Relaxed crystal structures

Ge2Se3 (R-3m), relaxed in vdW-DF3-opt2:
{"group": "R-3m", "cell": {"a": 3.747, "c": 27.313}, "sites": [["Ge", "6c", 0, 0, 0.3972], ["Se", "3a", 0, 0, 0], ["Se", "6c", 0, 0, 0.2169]]}

Na2Pt2Ge (C2/c), relaxed in vdW-DF3-opt2:
{"group": "C2/c", "cell": {"a": 9.524, "b": 5.867, "c": 7.487, "beta": 100.77}, "sites": [["Na", "8f", 0.3543, 0.1242, 0.3588], ["Pt", "8f", 0.1342, 0.1407, 0.0085], ["Ge", "4e", 0, 0.0715, 0.25]]}

Cs6Pt7Ge7 (P-6), relaxed in vdW-DF3-opt2:
{"group": "P-6", "cell": {"a": 10.795, "c": 6.068}, "sites": [["Cs", "3j", 0.2549, 0.8483, 0], ["Cs", "3j", 0.7206, 0.1474, 0], ["Pt", "3k", 0.246, 0.2466, 0.5], ["Pt", "3k", 0.4365, 0.1079, 0.5], ["Pt", "1d", "1/3", "2/3", 0.5], ["Ge", "3k", 0.8221, 0.8224, 0.5], ["Ge", "3k", 0.5015, 0.9251, 0.5], ["Ge", "1f", "2/3", "1/3", 0.5]]}

Ge2TeSe2 (P4/nmm), relaxed in vdW-DF3-opt2:
{"group": "P4/nmm", "origin": 2, "cell": {"a": 4.1, "c": 15.117}, "sites": [["Te", "2a", 0.75, 0.25, 0], ["Ge", "2c", 0.25, 0.25, 0.2265], ["Se", "2c", 0.25, 0.25, 0.3955], ["Ge", "2c", 0.25, 0.25, 0.6094], ["Se", "2c", 0.25, 0.25, 0.777]]}

La2Ge3Te5Se5 (Pmn21), relaxed in vdW-DF3-opt2:
{"group": "Pmn2_1", "cell": {"a": 4.133, "b": 45.842, "c": 4.378}, "sites": [["Ge", "2a", 0, 0.028, 0.08], ["Se", "2a", 0, 0.9737, 0.9738], ["Te", "2a", 0, 0.1001, 0.4906], ["Te", "2a", 0, 0.8993, 0.4899], ["La", "2a", 0, 0.8411, -0.011], ["Se", "2a", 0, 0.1733, -0.0111], ["Se", "2a", 0, 0.7745, -0.0118], ["La", "2a", 0, 0.2399, -0.0118], ["Te", "2a", 0, 0.2982, 0.4872], ["Te", "2a", 0, 0.7012, 0.4864], ["Ge", "2a", 0, 0.6291, 0.8944], ["Se", "2a", 0, 0.3727, 0.0025], ["Ge", "2a", 0, 0.4275, 0.8914], ["Se", "2a", 0, 0.5748, -0.001], ["Te", "2a", 0, 0.5065, 0.5154]]}

La2Ge3Te5Se3S2 (Pmn21), relaxed in vdW-DF3-opt2:
{"group": "Pmn2_1", "cell": {"a": 4.091, "b": 45.451, "c": 4.336}, "sites": [["Ge", "2a", 0, 0.0284, 0.076], ["Se", "2a", 0, 0.9734, 0.9761], ["Te", "2a", 0, 0.101, 0.4927], ["Te", "2a", 0, 0.8983, 0.4921], ["La", "2a", 0, 0.8391, 0.9915], ["S", "2a", 0, 0.173, 0.9915], ["S", "2a", 0, 0.7758, 0.9913], ["La", "2a", 0, 0.2363, 0.9914], ["Te", "2a", 0, 0.2956, 0.4909], ["Te", "2a", 0, 0.7038, 0.4902], ["Ge", "2a", 0, 0.6312, 0.9066], ["Se", "2a", 0, 0.3708, 1.0087], ["Ge", "2a", 0, 0.4262, 0.9035], ["Se", "2a", 0, 0.5762, 1.0056], ["Te", "2a", 0, 0.5085, 0.5127]]}

La2Ge3Te5Se5 (Pmn21), relaxed in r2SCAN+rVV10:
{"group": "Pmn2_1", "cell": {"a": 4.113, "b": 46.503, "c": 4.41}, "sites": [["Ge", "2a", 0, 0.0286, 0.058], ["Se", "2a", 0, 0.9756, 0.9319], ["Se", "2a", 0, 0.0932, 0.4769], ["Ge", "2a", 0, 0.146, 0.354], ["Ge", "2a", 0, 0.9102, 0.3525], ["Se", "2a", 0, 0.8572, 0.4761], ["Te", "2a", 0, 0.2184, 0.9478], ["Te", "2a", 0, 0.7811, 0.9484], ["La", "2a", 0, 0.723, 0.449], ["Se", "2a", 0, 0.2917, 0.4491], ["Se", "2a", 0, 0.6572, 0.4493], ["La", "2a", 0, 0.3577, 0.4493], ["Te", "2a", 0, 0.4157, 0.9493], ["Te", "2a", 0, 0.5837, 0.9493], ["Te", "2a", 0, 0.5032, 0.4491]]}

Nd2Ge3Te5Se5 (Pmn21), relaxed in vdW-DF3-opt2:
{"group": "Pmn2_1", "cell": {"a": 4.098, "b": 45.648, "c": 4.367}, "sites": [["Ge", "2a", 0, 0.0296, 0.052], ["Se", "2a", 0, 0.9745, 0.9397], ["Se", "2a", 0, 0.0938, 0.4513], ["Ge", "2a", 0, 0.1485, 0.3429], ["Ge", "2a", 0, 0.9094, 0.3414], ["Se", "2a", 0, 0.8543, 0.4498], ["Te", "2a", 0, 0.2201, 0.9345], ["Te", "2a", 0, 0.7792, 0.9352], ["Nd", "2a", 0, 0.7216, 0.4363], ["Se", "2a", 0, 0.2933, 0.4363], ["Se", "2a", 0, 0.6561, 0.4367], ["Nd", "2a", 0, 0.359, 0.4368], ["Te", "2a", 0, 0.4166, 0.937], ["Te", "2a", 0, 0.5825, 0.9371], ["Te", "2a", 0, 0.504, 0.4381]]}
